Relaxed structures: R-3m CdCl2(0001) on R-3c IrF3(0001)

7 cells of CdCl2(0001) on 4 of IrF3(0001), with [5-4-10] along [2-1-10]; the film is strained by −3.8% and −3.8% in the plane and +4.0% along its normal. The learned potential PET-MAD placed the film on the substrate, for up to three pairs of terminations. DFT then relaxed up to 6 Å on each side of the interface, with the rest of the substrate held and the rest of the film rigid, and the same atoms of each slab alone.

The interface (28 Cd, 56 Cl, 96 F and 32 Ir atoms), relaxed in r2SCAN+rVV10:
212
Lattice="4.8882 8.4665 0 -9.7763 0 0 0 0 53.76" pbc="T T F"
F -8.791 0.244 6.627
F -3.903 0.244 6.627
F -7.937 3.008 6.756
F -3.049 3.008 6.756
Ir -4.763 2.086 6.884
Ir 0.125 2.086 6.884
F -6.418 0.984 6.995
F -1.53 0.984 6.995
F -5.605 3.898 7.075
F -0.717 3.898 7.075
F -3.096 5.57 7.075
F 1.792 5.57 7.075
F -0.995 6.98 7.26
F 3.893 6.98 7.26
Ir -7.262 4.221 8.182
Ir -2.374 4.221 8.182
Ir -0.247 8.421 8.185
Ir 4.642 8.421 8.185
F -4.053 4.272 9.305
F 0.835 4.272 9.305
F -4.108 7.122 9.324
F 0.78 7.122 9.324
F -6.492 2.744 9.376
F -1.604 2.744 9.376
F -4.155 1.344 9.491
F 0.733 1.344 9.491
F -1.68 5.597 9.462
F 3.208 5.597 9.462
F -1.677 8.319 9.547
F 3.212 8.319 9.547
Ir -4.879 5.655 10.532
Ir 0.009 5.655 10.532
Ir -7.351 1.391 10.58
Ir -2.462 1.391 10.58
F -8.197 0 11.71
F -3.309 0 11.71
F -5.678 1.367 11.71
F -0.789 1.367 11.71
F -3.234 2.866 11.71
F 1.655 2.866 11.71
F -5.753 4.233 11.71
F -0.865 4.233 11.71
F -3.234 5.601 11.71
F 1.655 5.601 11.71
F -0.789 7.099 11.71
F 4.099 7.099 11.71
Ir -4.888 2.822 12.844
Ir 0 2.822 12.844
Ir -2.444 7.056 12.844
Ir 2.444 7.056 12.844
F -6.543 0.044 13.978
F -1.655 0.044 13.978
F -8.911 1.411 13.978
F -4.023 1.411 13.978
F -6.543 2.778 13.978
F -1.655 2.778 13.978
F -4.099 4.277 13.978
F 0.79 4.277 13.978
F -6.467 5.644 13.978
F -1.579 5.644 13.978
F -4.099 7.012 13.978
F 0.79 7.012 13.978
Ir -4.888 0 15.111
Ir 0 0 15.111
Ir -2.444 4.233 15.111
Ir 2.444 4.233 15.111
F -5.678 1.455 16.245
F -0.789 1.455 16.245
F -3.309 2.822 16.245
F 1.579 2.822 16.245
F -5.678 4.19 16.245
F -0.789 4.19 16.245
F -3.234 5.688 16.245
F 1.655 5.688 16.245
F -0.865 7.056 16.245
F 4.023 7.056 16.245
F -3.234 8.423 16.245
F 1.655 8.423 16.245
Ir -7.332 1.411 17.379
Ir -2.444 1.411 17.379
Ir -4.888 5.644 17.379
Ir 0 5.644 17.379
F -8.972 1.375 18.53
F -6.509 2.847 18.503
F -1.629 2.87 18.484
F -4.006 4.244 18.5
F 0.924 4.29 18.514
F -1.666 5.602 18.499
F 3.213 5.691 18.503
F -1.629 8.429 18.518
F 3.245 8.431 18.528
F -4.055 1.343 18.569
F -4.106 7.065 18.562
F 0.784 7.071 18.556
Ir -4.859 2.836 19.636
Ir 0.039 2.875 19.609
Ir -2.442 7.02 19.693
Ir 2.405 7.062 19.76
F -5.707 4.413 20.558
F -5.68 1.344 20.732
F -0.866 1.438 20.667
F -8.032 2.935 20.66
F -3.127 2.939 20.664
F -0.74 4.404 20.68
F -0.786 7.071 20.822
F -3.203 8.448 20.849
F -3.255 5.584 20.912
F 1.642 5.717 21.049
F 4.004 7.062 20.973
F 1.546 8.433 20.965
Ir 0.017 0.104 21.932
Ir -7.095 4.251 21.963
Ir -2.219 4.277 21.996
Ir -0.094 8.431 22.134
F -8.802 1.657 22.679
F -6.069 2.746 22.746
F -1.529 5.683 23.022
F -1.596 0.428 23.089
F -0.921 3.284 23.18
F -6.123 5.38 23.163
Ir -2.559 2.159 23.338
F -4.104 7.41 23.257
F 0.614 7.136 23.36
F -6.524 0.126 23.517
F -4.239 1.203 23.485
F -3.546 3.956 23.487
F 1.644 3.806 23.726
Ir -7.355 1.934 24.011
Cl -8.946 1.267 25.644
Cl -5.773 2.447 25.734
Cl -4.956 6.01 25.877
Cl -1.342 7.13 25.937
Cl -2.706 0.112 25.953
Cl -2.053 3.717 26.161
Cl 1.285 4.906 26.162
Cd -4.926 0.397 27.246
Cd -3.487 7.651 27.175
Cd 2.793 6.513 27.438
Cd -7.748 2.889 27.528
Cd -4.213 4.183 27.483
Cd -1.514 1.698 27.599
Cd -0.712 5.337 27.757
Cl -7.025 0.806 28.805
Cl 4.287 8.143 28.849
Cl -3.724 2.078 28.902
Cl -6.303 4.487 28.996
Cl -2.881 5.792 29.048
Cl 0.75 7.04 29.027
Cl -0.031 3.191 29.106
Cl -4.928 0.466 31.986
Cl -1.436 1.675 31.986
Cl -7.721 2.885 31.986
Cl -4.229 4.095 31.986
Cl -0.738 5.304 31.986
Cl 2.754 6.513 31.986
Cl -3.531 7.723 31.986
Cd -7.023 0.868 33.502
Cd -3.532 2.077 33.502
Cd -0.04 3.287 33.502
Cd -6.325 4.496 33.502
Cd -2.833 5.706 33.502
Cd 0.658 6.915 33.502
Cd 4.15 8.125 33.502
Cl -2.834 0.061 35.017
Cl 0.658 1.271 35.017
Cl -5.627 2.48 35.017
Cl -2.136 3.69 35.017
Cl 1.356 4.899 35.017
Cl -4.929 6.109 35.017
Cl -1.437 7.318 35.017
Cl -7.023 0.869 38.011
Cl -3.531 2.079 38.011
Cl -0.04 3.288 38.011
Cl -6.324 4.498 38.011
Cl -2.833 5.707 38.011
Cl 0.659 6.917 38.011
Cl 4.15 8.126 38.011
Cd -2.833 0.061 39.527
Cd 0.658 1.271 39.527
Cd -5.627 2.48 39.527
Cd -2.135 3.69 39.527
Cd 1.357 4.899 39.527
Cd -4.928 6.109 39.527
Cd -1.437 7.318 39.527
Cl -4.929 0.464 41.041
Cl -1.437 1.674 41.041
Cl -7.722 2.883 41.041
Cl -4.23 4.093 41.041
Cl -0.739 5.302 41.041
Cl 2.753 6.512 41.041
Cl -3.532 7.721 41.041
Cl -2.831 0.06 44.043
Cl 0.661 1.27 44.043
Cl -5.624 2.479 44.043
Cl -2.132 3.689 44.043
Cl 1.359 4.898 44.043
Cl -4.926 6.108 44.043
Cl -1.434 7.317 44.043
Cd -4.925 0.461 45.554
Cd -1.434 1.67 45.554
Cd -7.719 2.88 45.554
Cd -4.227 4.089 45.554
Cd -0.735 5.299 45.554
Cd 2.756 6.508 45.554
Cd -3.529 7.718 45.554
Cl -7.02 0.862 47.071
Cl -3.528 2.071 47.071
Cl -0.037 3.281 47.071
Cl -6.322 4.49 47.071
Cl -2.83 5.7 47.071
Cl 0.661 6.91 47.071
Cl 4.153 8.119 47.071

The strained slab of R-3m CdCl2(0001) alone (28 Cd and 56 Cl atoms), relaxed in r2SCAN+rVV10:
84
Lattice="4.8882 8.4665 0 -9.7763 0 0 0 0 34.56" pbc="T T F"
Cl -8.484 0.802 6.714
Cl -2.2 2.012 6.717
Cl -5.692 3.221 6.717
Cl 0.591 4.431 6.716
Cl -2.898 5.64 6.717
Cl 3.384 6.849 6.715
Cl -0.105 8.059 6.717
Cd -6.39 1.205 8.235
Cd -0.105 2.414 8.234
Cd -3.598 3.623 8.237
Cd 2.687 4.833 8.234
Cd -0.804 6.043 8.236
Cd -4.296 7.252 8.231
Cd 1.99 8.462 8.234
Cl -0.804 0.397 9.744
Cl -4.295 1.606 9.747
Cl -7.787 2.817 9.746
Cl -1.502 4.025 9.745
Cl -4.995 5.236 9.745
Cl 1.292 6.446 9.746
Cl -2.202 7.654 9.745
Cl -6.386 1.207 12.761
Cl -0.102 2.416 12.761
Cl -3.593 3.626 12.761
Cl 2.692 4.835 12.761
Cl -0.8 6.045 12.761
Cl -4.292 7.254 12.761
Cl 1.993 8.464 12.761
Cd -0.799 0.399 14.276
Cd -4.291 1.608 14.276
Cd -7.783 2.818 14.276
Cd -1.498 4.027 14.276
Cd -4.989 5.237 14.276
Cd 1.296 6.446 14.276
Cd -2.196 7.656 14.276
Cl -8.48 0.802 15.791
Cl -2.196 2.011 15.791
Cl -5.687 3.221 15.791
Cl 0.598 4.43 15.791
Cl -2.894 5.64 15.791
Cl 3.391 6.849 15.791
Cl -0.101 8.059 15.791
Cl -0.8 0.4 18.785
Cl -4.292 1.61 18.785
Cl -7.783 2.819 18.785
Cl -1.498 4.029 18.785
Cl -4.99 5.238 18.785
Cl 1.295 6.448 18.785
Cl -2.197 7.657 18.785
Cd -8.481 0.802 20.301
Cd -2.196 2.011 20.301
Cd -5.688 3.221 20.301
Cd 0.597 4.43 20.301
Cd -2.894 5.64 20.301
Cd 3.39 6.849 20.301
Cd -0.101 8.059 20.301
Cl -6.385 1.205 21.816
Cl -0.101 2.414 21.816
Cl -3.592 3.624 21.816
Cl 2.693 4.834 21.816
Cl -0.799 6.043 21.816
Cl -4.29 7.253 21.816
Cl 1.994 8.462 21.816
Cl -8.483 0.801 24.818
Cl -2.199 2.01 24.818
Cl -5.69 3.22 24.818
Cl 0.595 4.429 24.818
Cl -2.897 5.639 24.818
Cl 3.388 6.848 24.818
Cl -0.104 8.058 24.818
Cd -6.389 1.201 26.329
Cd -0.104 2.411 26.329
Cd -3.596 3.62 26.329
Cd 2.689 4.83 26.329
Cd -0.802 6.039 26.329
Cd -4.294 7.249 26.329
Cd 1.991 8.458 26.329
Cl -0.803 0.393 27.846
Cl -4.294 1.603 27.846
Cl -7.786 2.812 27.846
Cl -1.501 4.022 27.846
Cl -4.992 5.231 27.846
Cl 1.292 6.441 27.846
Cl -2.199 7.65 27.846

The interface (28 Cd, 56 Cl, 96 F and 32 Ir atoms), relaxed in r2SCAN+rVV10:
212
Lattice="4.8882 8.4665 0 -9.7763 0 0 0 0 53.76" pbc="T T F"
F -5.89 3.085 6.787
F -1.002 3.085 6.787
F -1.847 5.854 6.865
F 3.041 5.854 6.865
Ir -5.022 4.928 7.025
Ir -0.134 4.928 7.025
F -3.371 3.816 7.15
F 1.517 3.816 7.15
F -4.17 6.734 7.206
F 0.719 6.734 7.206
F -1.794 8.405 7.203
F 3.094 8.405 7.203
F -8.799 1.347 7.389
F -3.911 1.347 7.389
Ir -4.644 2.783 8.334
Ir 0.244 2.783 8.334
Ir -2.508 7.048 8.31
Ir 2.38 7.048 8.31
F -0.826 7.103 9.438
F 4.062 7.103 9.438
F -5.668 1.48 9.464
F -0.78 1.48 9.464
F -3.28 5.569 9.515
F 1.609 5.569 9.515
F -5.617 4.165 9.639
F -0.728 4.165 9.639
F -3.203 8.415 9.599
F 1.685 8.415 9.599
F -8.084 2.677 9.678
F -3.195 2.677 9.678
Ir -4.891 0.01 10.669
Ir -0.003 0.01 10.669
Ir -7.311 4.212 10.715
Ir -2.423 4.212 10.715
F -4.099 1.455 11.844
F 0.79 1.455 11.844
F -6.467 2.822 11.844
F -1.579 2.822 11.844
F -4.099 4.19 11.844
F 0.79 4.19 11.844
F -1.655 5.688 11.844
F 3.234 5.688 11.844
F -4.023 7.056 11.844
F 0.865 7.056 11.844
F -1.655 8.423 11.844
F 3.234 8.423 11.844
Ir -7.332 1.411 12.978
Ir -2.444 1.411 12.978
Ir -4.888 5.644 12.978
Ir 0 5.644 12.978
F -8.197 0 14.111
F -3.309 0 14.111
F -5.678 1.367 14.111
F -0.789 1.367 14.111
F -3.234 2.866 14.111
F 1.655 2.866 14.111
F -5.753 4.233 14.111
F -0.865 4.233 14.111
F -3.234 5.601 14.111
F 1.655 5.601 14.111
F -0.789 7.099 14.111
F 4.099 7.099 14.111
Ir -4.888 2.822 15.245
Ir 0 2.822 15.245
Ir -2.444 7.056 15.245
Ir 2.444 7.056 15.245
F -6.543 0.044 16.379
F -1.655 0.044 16.379
F -8.911 1.411 16.379
F -4.023 1.411 16.379
F -6.543 2.778 16.379
F -1.655 2.778 16.379
F -4.099 4.277 16.379
F 0.79 4.277 16.379
F -6.467 5.644 16.379
F -1.579 5.644 16.379
F -4.099 7.012 16.379
F 0.79 7.012 16.379
Ir -4.888 0 17.512
Ir 0 0 17.512
Ir -2.444 4.233 17.512
Ir 2.444 4.233 17.512
F -5.677 4.178 18.637
F -3.225 5.687 18.648
F 1.612 5.681 18.626
F -0.886 7.05 18.622
F 4.014 7.058 18.636
F 1.657 8.462 18.642
F -5.685 1.427 18.674
F -0.794 1.444 18.658
F -3.304 2.833 18.655
F 1.608 2.811 18.662
F -0.81 4.144 18.656
F -3.24 8.428 18.662
Ir -7.335 1.395 19.828
Ir -2.443 1.429 19.809
Ir -4.894 5.638 19.765
Ir -0.044 5.632 19.76
F 3.209 5.576 20.847
F 0.732 7.112 20.809
F -4.034 4.216 20.865
F 0.834 4.264 20.929
F -1.662 5.607 20.934
F -4.089 7.082 20.882
F 3.285 8.453 20.898
F -4.097 1.407 20.96
F 0.803 1.429 20.961
F -1.614 2.836 20.988
F -6.557 2.852 20.96
F -1.636 8.439 21.002
Ir 2.369 7.037 21.966
Ir -4.916 2.846 22.094
Ir 0.033 2.879 22.142
Ir -2.495 7.014 22.133
F -5.742 4.379 23.113
F 1.514 8.397 23.09
F -3.277 2.789 23.25
F -0.797 4.234 23.242
F -3.427 5.601 23.24
F 1.507 5.67 23.159
F -0.973 6.968 23.236
F 3.886 7.175 23.2
F -3.332 8.282 23.237
F -0.668 1.468 23.279
F -5.684 1.577 23.292
F 1.664 2.948 23.352
Ir 2.503 4.458 24.43
Cd -1.902 0.194 24.608
Ir -2.741 4.237 24.571
Cl -1.821 2.437 25.752
Cl -6.051 3.101 25.836
Cl -2.372 6.128 25.827
Cl 3.435 6.203 25.753
Cl -8.535 0.837 26.021
Cl 0.785 4.439 25.991
Cl 0.368 8.194 25.966
Cd -3.71 3.732 27.084
Cd -6.204 1.043 27.41
Cd -0.41 6.311 27.533
Cd -4.185 7.278 27.473
Cd -0.077 2.289 27.819
Cd 2.678 4.845 28.001
Cl -1.121 0.169 28.555
Cl -4.243 1.904 28.726
Cl -1.458 4.179 28.719
Cl -4.778 5.268 28.919
Cl -2.128 7.688 29.01
Cl -7.702 2.66 29.104
Cl 1.349 6.463 29.269
Cl -6.332 1.198 31.987
Cl -0.047 2.407 31.987
Cl -3.539 3.616 31.987
Cl 2.746 4.826 31.987
Cl -0.746 6.035 31.987
Cl -4.237 7.245 31.987
Cl 2.048 8.454 31.987
Cd -0.745 0.39 33.503
Cd -4.237 1.599 33.503
Cd -7.728 2.809 33.503
Cd -1.443 4.018 33.503
Cd -4.935 5.228 33.503
Cd 1.35 6.437 33.503
Cd -2.142 7.647 33.503
Cl -8.426 0.793 35.018
Cl -2.141 2.002 35.018
Cl -5.633 3.212 35.018
Cl 0.652 4.421 35.018
Cl -2.84 5.631 35.018
Cl 3.445 6.84 35.018
Cl -0.046 8.05 35.018
Cl -0.746 0.391 38.012
Cl -4.237 1.601 38.012
Cl -7.729 2.81 38.012
Cl -1.444 4.02 38.012
Cl -4.935 5.229 38.012
Cl 1.349 6.439 38.012
Cl -2.142 7.648 38.012
Cd -8.427 0.793 39.528
Cd -2.142 2.002 39.528
Cd -5.633 3.212 39.528
Cd 0.652 4.421 39.528
Cd -2.84 5.631 39.528
Cd 3.445 6.84 39.528
Cd -0.047 8.05 39.528
Cl -6.331 1.196 41.042
Cl -0.046 2.405 41.042
Cl -3.538 3.615 41.042
Cl 2.747 4.824 41.042
Cl -0.745 6.034 41.042
Cl -4.236 7.243 41.042
Cl 2.049 8.453 41.042
Cl -8.429 0.792 44.044
Cl -2.144 2.001 44.044
Cl -5.636 3.211 44.044
Cl 0.649 4.42 44.044
Cl -2.843 5.63 44.044
Cl 3.442 6.839 44.044
Cl -0.049 8.049 44.044
Cd -6.335 1.192 45.555
Cd -0.05 2.402 45.555
Cd -3.541 3.611 45.555
Cd 2.744 4.821 45.555
Cd -0.748 6.03 45.555
Cd -4.24 7.24 45.555
Cd 2.045 8.449 45.555
Cl -0.748 0.384 47.072
Cl -4.24 1.593 47.072
Cl -7.731 2.803 47.072
Cl -1.447 4.012 47.072
Cl -4.938 5.222 47.072
Cl 1.347 6.431 47.072
Cl -2.145 7.641 47.072
